Relaxed surfaces of TaOsSb3 (P-4c2)

Miller indices refer to the conventional cell with roughly a = 6.4 Å, c = 10.5 Å. A slab's termination, or an adsorbate's site, needn't be the most stable one. Unless it was free, the lattice is the bulk crystal's, which may come from another functional.

A (113) slab (16 Os, 48 Sb and 16 Ta atoms), relaxed in r2SCAN with the first 37 atoms held:
80
Lattice="8.9162 0 0 4.4581 17.1228 0 0 0 26.2705" pbc="T T F"
Ta 8.916 6.676 11.047
Sb 4.458 10.586 11.344
Sb 2.53 7.607 11.444
Sb 10.844 13.315 11.444
Os 6.687 4.285 11.626
Sb 3.979 4.615 11.556
Sb 4.937 16.029 11.555
Sb 2.868 1.525 11.743
Sb 6.048 1.525 11.743
Ta 8.916 1.525 11.743
Sb 9.395 4.144 11.932
Sb 8.437 15.559 11.931
Os 11.145 15.888 11.861
Sb 6.386 6.858 12.042
Sb 6.988 12.566 12.043
Sb 8.916 9.587 12.143
Ta 4.458 13.497 12.439
Os 11.145 11.105 13.018
Ta 4.458 8.346 13.135
Os 2.229 5.586 13.253
Ta 4.458 3.194 13.831
Sb 8.916 7.104 14.128
Sb 6.988 4.125 14.227
Sb 6.386 9.833 14.228
Sb 8.437 1.133 14.339
Sb 9.395 12.547 14.339
Os 2.229 0.803 14.409
Sb 6.048 15.166 14.527
Ta 8.916 15.166 14.527
Sb 11.785 15.166 14.527
Os 6.687 12.406 14.645
Sb 4.937 0.662 14.716
Sb 3.979 12.076 14.715
Sb 1.928 3.376 14.826
Sb 2.53 9.084 14.827
Sb 4.458 6.105 14.926
Ta 8.916 10.015 15.223
Sb 4.195 2.307 7.955
Sb 6.603 16.156 8.083
Sb 4.953 7.394 8.333
Sb 7.063 11.048 8.407
Sb 8.726 14.145 8.51
Sb 8.432 7.942 8.55
Ta 4.619 9.999 8.718
Sb 9.791 5.146 8.771
Sb 9.185 1.373 8.92
Sb 6.608 4.031 8.947
Ta 3.705 4.977 8.897
Os 2.314 7.442 8.956
Sb 10.788 10.136 9.029
Sb 11.223 15.834 9.142
Os 6.476 1.379 9.21
Sb 4.601 13.074 9.36
Ta 4.281 0.046 9.733
Os 2.258 3.058 9.743
Os 6.454 9.004 10.17
Ta 8.914 11.757 10.271
Os 6.675 14.533 10.303
Ta 8.918 4.986 15.974
Os 6.739 2.144 16.058
Os 6.479 7.614 16.087
Ta 13.136 16.514 16.516
Os 11.36 13.635 16.589
Sb 4.651 3.547 16.999
Os 6.586 15.471 17.056
Sb 2.019 6.522 17.166
Ta 4.369 0.637 17.282
Sb 1.772 1.026 17.344
Os 11.263 9.178 17.315
Sb 6.712 12.764 17.314
Ta 3.893 11.716 17.358
Sb 9.972 11.512 17.505
Sb 9.292 15.098 17.461
Ta 4.793 6.56 17.571
Sb 8.458 8.881 17.776
Sb 8.496 3.043 17.901
Sb 5.012 9.215 17.859
Sb 7.467 6.064 18.173
Sb 6.887 0.585 18.38
Sb 4.361 14.381 18.413

A (103) slab (16 Os, 48 Sb and 16 Ta atoms), relaxed in r2SCAN with the first 30 atoms held:
80
Lattice="6.3047 0 0 0 21.7269 0 0 0 26.938" pbc="T T F"
Os 0 10.124 11.469
Ta 3.152 17.441 11.6
Os 3.152 13.894 11.732
Sb 1.45 2.064 12.104
Sb 1.124 5.599 12.153
Sb 2.128 19.799 12.314
Sb 2.128 8.717 12.438
Ta 0 21.5 12.376
Sb 1.45 11.967 12.647
Sb 1.124 15.675 12.598
Os 0 18.243 13.02
Ta 3.152 3.833 13.152
Os 3.152 0.286 13.283
Sb 4.854 10.183 13.655
Sb 5.181 13.718 13.705
Sb 4.177 6.192 13.866
Ta 0 7.892 13.927
Sb 4.177 16.836 13.99
Sb 5.181 2.067 14.15
Sb 4.854 20.086 14.198
Os 0 4.636 14.572
Ta 3.152 11.952 14.703
Os 3.152 8.405 14.834
Sb 1.45 18.303 15.206
Sb 1.124 0.11 15.256
Sb 2.128 14.311 15.417
Sb 2.128 3.228 15.541
Ta 0 16.012 15.479
Sb 1.45 6.478 15.75
Sb 1.124 10.186 15.701
Sb 3.037 21.064 6.873
Sb 4.487 16.752 7.146
Sb 4.749 9.62 7.634
Sb 4.239 6.73 7.877
Sb 5.31 2.986 7.962
Sb 5.119 13.206 8.028
Ta 4.862 19.328 8.055
Sb 2.057 4.125 8.523
Sb 1.39 7.485 8.647
Os 0.052 15.408 8.567
Ta 2.988 1.451 8.756
Sb 0.741 21.045 8.799
Sb 2.069 17.25 8.956
Sb 0.927 10.882 9.072
Sb 2.182 13.912 9.205
Ta 6.211 5.376 9.539
Os 0.719 1.805 9.613
Os 3.018 19.766 9.559
Ta 3.154 9.192 9.836
Os 3.093 6.14 10.305
Sb 4.829 15.692 10.534
Sb 4.187 11.663 10.623
Sb 4.366 3.72 10.697
Sb 5.41 19.111 10.752
Sb 4.096 0.26 10.867
Ta 6.301 13.436 10.905
Sb 5.271 7.606 11.099
Os 3.317 16.571 16.414
Ta 3.167 20.071 16.489
Ta 6.234 2.047 16.899
Sb 4.841 8.05 16.953
Os 5.676 20.838 16.969
Sb 5.318 4.649 17.056
Sb 4.851 11.614 17.232
Os 2.308 12.554 17.355
Sb 5.295 18.109 17.35
Os 2.914 9.766 17.709
Ta 3.929 14.445 17.686
Sb 3.655 0.781 17.772
Os 3.159 3.397 17.823
Ta 2.815 5.946 17.984
Sb 0.408 14.346 18.086
Os 0.418 6.586 18.271
Ta 0.502 9.63 18.33
Sb 1.364 19.807 18.657
Sb 2.331 16.318 18.938
Sb 1.01 3.977 19.222
Sb 6.091 0.505 19.316
Sb 2.239 7.986 19.814
Sb 2.119 11.42 19.752
